Relaxed crystal structures

CdMoTe2 (R-3m), relaxed in r2SCAN+rVV10:
{"group": "R-3m", "cell": {"a": 3.503, "c": 57.703}, "sites": [["Cd", "6c", 0, 0, 0.1466], ["Mo", "6c", 0, 0, 0.2715], ["Te", "6c", 0, 0, 0.3638], ["Te", "6c", 0, 0, 0.4266]]}

CdMoTe2 (Cm), relaxed in r2SCAN+rVV10:
{"group": "Cm", "cell": {"a": 18.89, "b": 4.572, "c": 18.353, "beta": 67.05}, "sites": [["Cd", "2a", 0.0141, 0, 0.0238], ["Cd", "2a", 0.67, 0, 0.0851], ["Cd", "2a", 0.3029, 0, 0.1823], ["Cd", "2a", 0.9614, 0, 0.2829], ["Cd", "2a", 0.6176, 0, 0.3586], ["Cd", "2a", 0.2952, 0, 0.4364], ["Te", "2a", 0.6018, 0, 0.9712], ["Te", "2a", 0.2614, 0, 0.0546], ["Te", "2a", 0.8937, 0, 0.1711], ["Te", "2a", 0.556, 0, 0.2446], ["Te", "2a", 0.2051, 0, 0.3465], ["Te", "2a", 0.8734, 0, 0.4457], ["Te", "2a", 0.6122, 0, 0.7792], ["Te", "2a", 0.2968, 0, 0.8414], ["Te", "2a", 0.5096, 0, 0.5275], ["Te", "2a", 0.8332, 0, 0.6559], ["Te", "2a", 0.15, 0, 0.5924], ["Te", "2a", 0.9341, 0, 0.9047], ["Mo", "2a", 0.4069, 0, 0.6858], ["Mo", "2a", 0.5556, 0, 0.6557], ["Mo", "2a", 0.4557, 0, 0.8043], ["Mo", "2a", 0.0394, 0, 0.7471], ["Mo", "2a", 0.8901, 0, 0.7762], ["Mo", "2a", 0.9909, 0, 0.6279]]}

CdMoTe2 (R-3c), relaxed in r2SCAN+rVV10:
{"group": "R-3c", "cell": {"a": 11.992, "c": 32.891}, "sites": [["Mo", "36f", 0.1195, 0.1407, 0.0333], ["Te", "36f", 0.2834, 0.0398, 0.034], ["Te", "12c", 0, 0, 0.1031], ["Te", "18e", 0.3633, 0, 0.25], ["Te", "6a", 0, 0, 0.25], ["Cd", "36f", 0.1243, 0.2583, 0.2955]]}

CdMoTe2 (Cm), relaxed in r2SCAN+rVV10:
{"group": "Cm", "cell": {"a": 17.144, "b": 4.559, "c": 19.916, "beta": 68.68}, "sites": [["Cd", "2a", 0.7253, 0, 0.0241], ["Cd", "2a", 0.3267, 0, 0.1525], ["Cd", "2a", 0.0574, 0, 0.1673], ["Cd", "2a", 0.6268, 0, 0.3422], ["Cd", "2a", 0.3595, 0, 0.3573], ["Cd", "2a", 0.8627, 0, 0.4878], ["Te", "2a", 0.1347, 0, 0.0173], ["Te", "2a", 0.8611, 0, 0.0654], ["Te", "2a", 0.4546, 0, 0.2123], ["Te", "2a", 0.1591, 0, 0.2551], ["Te", "2a", 0.7547, 0, 0.4072], ["Te", "2a", 0.4632, 0, 0.4535], ["Te", "2a", 0.5102, 0, 0.9154], ["Te", "2a", 0.4005, 0, 0.6816], ["Te", "2a", 0.7437, 0, 0.6336], ["Te", "2a", 0.0915, 0, 0.5714], ["Te", "2a", 0.2007, 0, 0.806], ["Te", "2a", 0.8581, 0, 0.8549], ["Mo", "2a", 0.5714, 0, 0.6622], ["Mo", "2a", 0.6229, 0, 0.7728], ["Mo", "2a", 0.4602, 0, 0.7959], ["Mo", "2a", 0.03, 0, 0.8251], ["Mo", "2a", -0.0216, 0, 0.7146], ["Mo", "2a", 0.1405, 0, 0.6914]]}

CdMoTe2 (Cm), relaxed in r2SCAN+rVV10:
{"group": "Cm", "cell": {"a": 17.263, "b": 4.556, "c": 55.737, "beta": 85.1}, "sites": [["Cd", "2a", 0.7329, 0, 0.008], ["Cd", "2a", 0.3795, 0, 0.0481], ["Cd", "2a", 0.752, 0, 0.1102], ["Cd", "2a", 0.1258, 0, 0.1741], ["Cd", "2a", 0.4979, 0, 0.2373], ["Cd", "2a", 0.8702, 0, 0.3009], ["Cd", "2a", 0.2427, 0, 0.3648], ["Cd", "2a", 0.6143, 0, 0.4281], ["Cd", "2a", 0.1085, 0, 0.0551], ["Cd", "2a", 0.483, 0, 0.1208], ["Cd", "2a", 0.8551, 0, 0.1839], ["Cd", "2a", 0.2277, 0, 0.2475], ["Cd", "2a", 0.6013, 0, 0.3109], ["Cd", "2a", 0.9734, 0, 0.3737], ["Cd", "2a", 0.3503, 0, 0.4374], ["Cd", "2a", 0.9859, 0, 0.4934], ["Cd", "2a", 0.7144, 0, 0.4975], ["Cd", "2a", 0.2669, 0, 0.5429], ["Te", "2a", 0.1408, 0, 0.0049], ["Te", "2a", 0.8854, 0, 0.0186], ["Te", "2a", 0.5207, 0, 0.0709], ["Te", "2a", 0.8916, 0, 0.1338], ["Te", "2a", 0.2651, 0, 0.1975], ["Te", "2a", 0.6374, 0, 0.2608], ["Te", "2a", 1.0107, 0, 0.3238], ["Te", "2a", 0.3842, 0, 0.3872], ["Te", "2a", 0.7589, 0, 0.4485], ["Te", "2a", 0.2454, 0, 0.0809], ["Te", "2a", 0.6213, 0, 0.1447], ["Te", "2a", 0.9936, 0, 0.2079], ["Te", "2a", 0.3662, 0, 0.2714], ["Te", "2a", 0.739, 0, 0.3352], ["Te", "2a", 0.1098, 0, 0.3986], ["Te", "2a", 0.4846, 0, 0.4635], ["Te", "2a", 0.1301, 0, 0.5151], ["Te", "2a", 0.8499, 0, 0.5273], ["Te", "2a", 1.0499, 0, 0.6839], ["Te", "2a", 0.8641, 0, 0.606], ["Te", "2a", 0.1898, 0, 0.5899], ["Te", "2a", 0.5173, 0, 0.569], ["Te", "2a", 0.7042, 0, 0.6469], ["Te", "2a", 0.3796, 0, 0.6641], ["Te", "2a", 0.2715, 0, 0.8268], ["Te", "2a", 0.0803, 0, 0.7504], ["Te", "2a", 0.4049, 0, 0.7315], ["Te", "2a", 0.7323, 0, 0.7129], ["Te", "2a", 0.9233, 0, 0.7894], ["Te", "2a", 0.5986, 0, 0.8083], ["Te", "2a", 0.4885, 0, 0.9698], ["Te", "2a", 0.2985, 0, 0.8931], ["Te", "2a", 0.6233, 0, 0.8744], ["Te", "2a", 0.9509, 0, 0.8557], ["Te", "2a", 0.1399, 0, 0.933], ["Te", "2a", 0.8155, 0, 0.9508], ["Mo", "2a", 1.0277, 0, 0.5994], ["Mo", "2a", 0.1151, 0, 0.6364], ["Mo", "2a", 0.961, 0, 0.6441], ["Mo", "2a", 0.5406, 0, 0.6536], ["Mo", "2a", 0.4526, 0, 0.617], ["Mo", "2a", 0.6061, 0, 0.609], ["Mo", "2a", 0.2441, 0, 0.7429], ["Mo", "2a", 0.3342, 0, 0.7788], ["Mo", "2a", 0.1794, 0, 0.7878], ["Mo", "2a", 0.7595, 0, 0.7968], ["Mo", "2a", 0.6696, 0, 0.7609], ["Mo", "2a", 0.8242, 0, 0.7519], ["Mo", "2a", 0.462, 0, 0.8859], ["Mo", "2a", 0.5519, 0, 0.9216], ["Mo", "2a", 0.3968, 0, 0.9308], ["Mo", "2a", 0.9765, 0, 0.9398], ["Mo", "2a", 0.8877, 0, 0.9036], ["Mo", "2a", 0.0423, 0, 0.8949]]}

CdMoTe2 (Pm), relaxed in r2SCAN+rVV10:
{"group": "Pm", "cell": {"a": 14.321, "b": 4.558, "c": 11.755, "beta": 77.25}, "sites": [["Cd", "1b", 0.5205, 0.5, 0.2881], ["Cd", "1a", 0.2154, 0, 0.467], ["Cd", "1a", 0.6483, 0, 0.5633], ["Cd", "1b", 0.3647, 0.5, 0.6723], ["Cd", "1a", 0.4677, 0, 0.9614], ["Cd", "1b", 0.9123, 0.5, 0.523], ["Te", "1a", 0.6149, 0, 0.3387], ["Te", "1b", 0.3294, 0.5, 0.4449], ["Te", "1b", 0.7274, 0.5, 0.6492], ["Te", "1a", 0.4567, 0, 0.7246], ["Te", "1b", 0.5324, 0.5, 0.0455], ["Te", "1a", 0.0207, 0, 0.5651], ["Te", "1a", 0.2472, 0, 1.0168], ["Te", "1a", 0.9168, 0, 0.8304], ["Te", "1a", 0.8839, 0, 0.3163], ["Te", "1b", 0.789, 0.5, 0.0915], ["Te", "1b", 0.1166, 0.5, 0.2758], ["Te", "1b", 0.1519, 0.5, 0.7876], ["Mo", "1a", 0.9079, 0, 0.0761], ["Mo", "1a", 0.0641, 0, 0.1587], ["Mo", "1a", 0.0798, 0, 0.9302], ["Mo", "1b", 0.126, 0.5, 1.034], ["Mo", "1b", 0.9727, 0.5, 0.9453], ["Mo", "1b", 0.9562, 0.5, 0.1783]]}

CdMoTe2 (Cm), relaxed in r2SCAN+rVV10:
{"group": "Cm", "cell": {"a": 19.505, "b": 4.57, "c": 49.986, "beta": 88.15}, "sites": [["Cd", "2a", 0.0221, 0, 0.008], ["Cd", "2a", 0.6908, 0, 0.0301], ["Cd", "2a", 0.364, 0, 0.0609], ["Cd", "2a", 0.0536, 0, 0.0932], ["Cd", "2a", 0.733, 0, 0.1229], ["Cd", "2a", 0.4166, 0, 0.1529], ["Cd", "2a", 0.0994, 0, 0.1846], ["Cd", "2a", 0.7823, 0, 0.2144], ["Cd", "2a", 0.4641, 0, 0.2449], ["Cd", "2a", 0.1476, 0, 0.2758], ["Cd", "2a", 0.8295, 0, 0.3062], ["Cd", "2a", 0.5125, 0, 0.3363], ["Cd", "2a", 0.195, 0, 0.3677], ["Cd", "2a", 0.8773, 0, 0.3978], ["Cd", "2a", 0.5602, 0, 0.4273], ["Cd", "2a", 0.2405, 0, 0.4613], ["Cd", "2a", 0.9279, 0, 0.4867], ["Cd", "2a", 0.6257, 0, 0.5125], ["Te", "2a", 0.5897, 0, 0.9906], ["Te", "2a", 0.2708, 0, 0.0199], ["Te", "2a", 0.9478, 0, 0.0562], ["Te", "2a", 0.634, 0, 0.0834], ["Te", "2a", 0.3143, 0, 0.1148], ["Te", "2a", 0.9985, 0, 0.1459], ["Te", "2a", 0.6803, 0, 0.1761], ["Te", "2a", 0.3634, 0, 0.2062], ["Te", "2a", 0.0456, 0, 0.2375], ["Te", "2a", 0.7286, 0, 0.2675], ["Te", "2a", 0.4107, 0, 0.298], ["Te", "2a", 0.094, 0, 0.3289], ["Te", "2a", 0.7759, 0, 0.3593], ["Te", "2a", 0.4583, 0, 0.3893], ["Te", "2a", 0.1424, 0, 0.4209], ["Te", "2a", 0.8224, 0, 0.4507], ["Te", "2a", 0.5091, 0, 0.481], ["Te", "2a", 0.2049, 0, 0.5156], ["Te", "2a", 0.0638, 0, 0.6263], ["Te", "2a", 0.7806, 0, 0.6497], ["Te", "2a", 0.8758, 0, 0.5429], ["Te", "2a", 0.2498, 0, 0.5873], ["Te", "2a", 0.5346, 0, 0.5635], ["Te", "2a", 0.4374, 0, 0.67], ["Te", "2a", 0.7908, 0, 0.7785], ["Te", "2a", 0.5053, 0, 0.7985], ["Te", "2a", 0.6104, 0, 0.6929], ["Te", "2a", 0.9801, 0, 0.7354], ["Te", "2a", 0.2657, 0, 0.7154], ["Te", "2a", 0.1604, 0, 0.8209], ["Te", "2a", 0.5236, 0, 0.9263], ["Te", "2a", 0.2411, 0, 0.9515], ["Te", "2a", 0.3346, 0, 0.8434], ["Te", "2a", 0.7093, 0, 0.8884], ["Te", "2a", -0.0079, 0, 0.8639], ["Te", "2a", 0.8968, 0, 0.9708], ["Mo", "2a", 0.8327, 0, 0.5971], ["Mo", "2a", 0.9664, 0, 0.5859], ["Mo", "2a", 0.9216, 0, 0.6365], ["Mo", "2a", 0.4811, 0, 0.616], ["Mo", "2a", 0.3473, 0, 0.6269], ["Mo", "2a", 0.3932, 0, 0.5766], ["Mo", "2a", 0.5627, 0, 0.7465], ["Mo", "2a", 0.6965, 0, 0.7373], ["Mo", "2a", 0.6475, 0, 0.7873], ["Mo", "2a", 0.2083, 0, 0.7673], ["Mo", "2a", 0.0744, 0, 0.7765], ["Mo", "2a", 0.1234, 0, 0.7266], ["Mo", "2a", 0.2926, 0, 0.8975], ["Mo", "2a", 0.4247, 0, 0.8862], ["Mo", "2a", 0.3811, 0, 0.9369], ["Mo", "2a", 0.9402, 0, 0.9167], ["Mo", "2a", 0.8072, 0, 0.9285], ["Mo", "2a", 0.8511, 0, 0.8771]]}

MoTe (C2/m), relaxed in r2SCAN+rVV10:
{"group": "C2/m", "cell": {"a": 17.601, "b": 4.542, "c": 9.112, "beta": 60.09}, "sites": [["Te", "4i", 0.1818, 0, 0.4012], ["Te", "4i", 0.1106, 0, 0.8651], ["Te", "4i", 0.4599, 0, 0.7293], ["Mo", "4i", 0.2836, 0, 0.811], ["Mo", "4i", 0.3171, 0, 0.063], ["Mo", "4i", 0.1513, 0, 0.1273]]}

CdMoTe2 (Cm), relaxed in r2SCAN+rVV10:
{"group": "Cm", "cell": {"a": 37.846, "b": 4.545, "c": 8.934, "beta": 85.23}, "sites": [["Cd", "2a", 0.9778, 0, 0.0067], ["Cd", "2a", 0.526, 0, 0.2761], ["Cd", "2a", 0.5353, 0, 0.7132], ["Cd", "2a", 0.1096, 0, 0.9683], ["Cd", "2a", 0.1285, 0, 0.4497], ["Cd", "2a", 0.6737, 0, 0.9379], ["Te", "2a", -0.0188, 0, 0.3056], ["Te", "2a", -0.0091, 0, 0.7068], ["Te", "2a", 0.5663, 0, 0.9889], ["Te", "2a", 0.5837, 0, 0.4594], ["Te", "2a", 0.1677, 0, 0.1593], ["Te", "2a", 0.1637, 0, 0.7219], ["Te", "2a", 0.4182, 0, 0.0062], ["Te", "2a", 0.3133, 0, 0.5995], ["Te", "2a", 0.2744, 0, 0.2182], ["Te", "2a", 0.7529, 0, 0.8748], ["Te", "2a", 0.8582, 0, 0.28], ["Te", "2a", 0.8967, 0, 0.6598], ["Mo", "2a", 0.2965, 0, 0.9104], ["Mo", "2a", 0.3459, 0, 0.1012], ["Mo", "2a", 0.365, 0, 0.8067], ["Mo", "2a", 0.874, 0, 0.9689], ["Mo", "2a", 0.825, 0, 0.7783], ["Mo", "2a", 0.8064, 0, 0.073]]}

CdMoTe2 (C2/m), relaxed in r2SCAN+rVV10:
{"group": "C2/m", "cell": {"a": 17.182, "b": 4.557, "c": 37.239, "beta": 93.62}, "sites": [["Cd", "4i", 0.0231, 0, 0.4194], ["Cd", "4i", 0.1268, 0, 0.6899], ["Cd", "4i", 0.2146, 0, 0.2483], ["Cd", "4i", 0.296, 0, 0.3999], ["Cd", "4i", 0.3493, 0, 0.502], ["Cd", "4i", 0.3943, 0, 0.6807], ["Mo", "4i", 0.0192, 0, 0.88], ["Mo", "4i", 0.1269, 0, 0.9334], ["Mo", "4i", 0.1697, 0, 0.8663], ["Mo", "4i", 0.3067, 0, 0.0934], ["Mo", "4i", 0.4142, 0, 0.1472], ["Mo", "4i", 0.458, 0, 0.0801], ["Te", "4i", 0.0289, 0, 0.3461], ["Te", "4i", 0.029, 0, 0.0491], ["Te", "4i", 0.0582, 0, 0.8081], ["Te", "4i", 0.177, 0, 0.4574], ["Te", "4i", 0.2436, 0, 0.6384], ["Te", "4i", 0.2578, 0, 0.1638], ["Te", "4i", 0.2878, 0, 0.9224], ["Te", "4i", 0.3466, 0, 0.0217], ["Te", "4i", 0.3718, 0, 0.2679], ["Te", "4i", 0.3808, 0, 0.7541], ["Te", "4i", 0.425, 0, 0.8635], ["Te", "4i", 0.4394, 0, 0.4429]]}
